Ba4Mg4As3PO2 (Amm2)

This crystal was derived from Ba2Ca2As2O (I4/mmm; itself a constructed crystal) by replacing Ca by Mg, then replacing 25% of the As by P in an ordered pattern.

How was it computed?
VASP relaxed the cell in HSE06, with PBE PAW potentials (O, Mg, P, As, Ba_sv_GW), a 520 eV cutoff, Gaussian smearing of 0.02 eV, 25% exact exchange screened at 0.2 1/Å, and energies, forces and stresses corrected to twice the k-points along each axis by r2SCAN's change. A copy was also relaxed with r2SCAN (VASP).

Computing times, on virtual CPUs of a shared Intel Xeon server
Method | k-points | One run
HSE06 (VASP) | 3×3×3 | 8.4 min on 16 CPUs
r2SCAN (VASP) | 5×5×5 | 5 min on 4 CPUs
M06-SX (VASP) | 3×3×3 | 6.3 min on 12 CPUs
One run is the wall time to compute the 14-atom cell from scratch, at fixed geometry with those k-points, plus any analysis of its bands, orbitals and charges, which differs between methods. Semilocal runs correct the energies, forces and stresses of HSE06 (VASP) for a coarse k-mesh, and a single run's time leaves them out.

The formation energy's elemental references include orthorhombic P. The HSE06 k-mesh is coarse, which can put its gap about 0.05 eV off.

Where are the atoms?
{"space_group": "Amm2 (No. 38)", "abc_angstrom": [6.222, 6.222, 16.833], "angles": [90, 90, 90], "sites": [["O", "2a", 0, 0, 0.0004], ["O", "2b", 0.5, 0, 0.5007], ["Mg", "8f", 0.2481, 0.2518, 0.0007], ["P", "2a", 0, 0, 0.6096], ["As", "2b", 0.5, 0, 0.1128], ["As", "2b", 0.5, 0, 0.888], ["As", "2a", 0, 0, 0.3872], ["Ba", "2a", 0, 0, 0.838], ["Ba", "2b", 0.5, 0, 0.3385], ["Ba", "2b", 0.5, 0, 0.661], ["Ba", "2a", 0, 0, 0.1609]]}

What does the calculation predict?
Band gap (eV): HSE06 gives 0.94, r2SCAN gives 0.67
Formation energy (eV/atom): HSE06 gives −1.545, r2SCAN gives −1.631
Volume per atom (Å³): HSE06 gives 23.27, r2SCAN gives 23.33
Harmonic-mean electron mass (m_e): r2SCAN gives 0.230

In HSE06 the gap is indirect; the valence edge is mainly As p. PBEsol in the program Quantum ESPRESSO disagrees on the band gap, giving 0.23 eV. GAM typically makes a semiconductor's gap 0.7 eV too narrow. GAM in the program VASP disagrees on the band gap, giving 0.27 eV.

What is known of its stability?
At 0 K, the machine-learned potential SevenNet-l3i5 finds it unstable, with imaginary vibration at the zone centre (down to 80i cm⁻¹).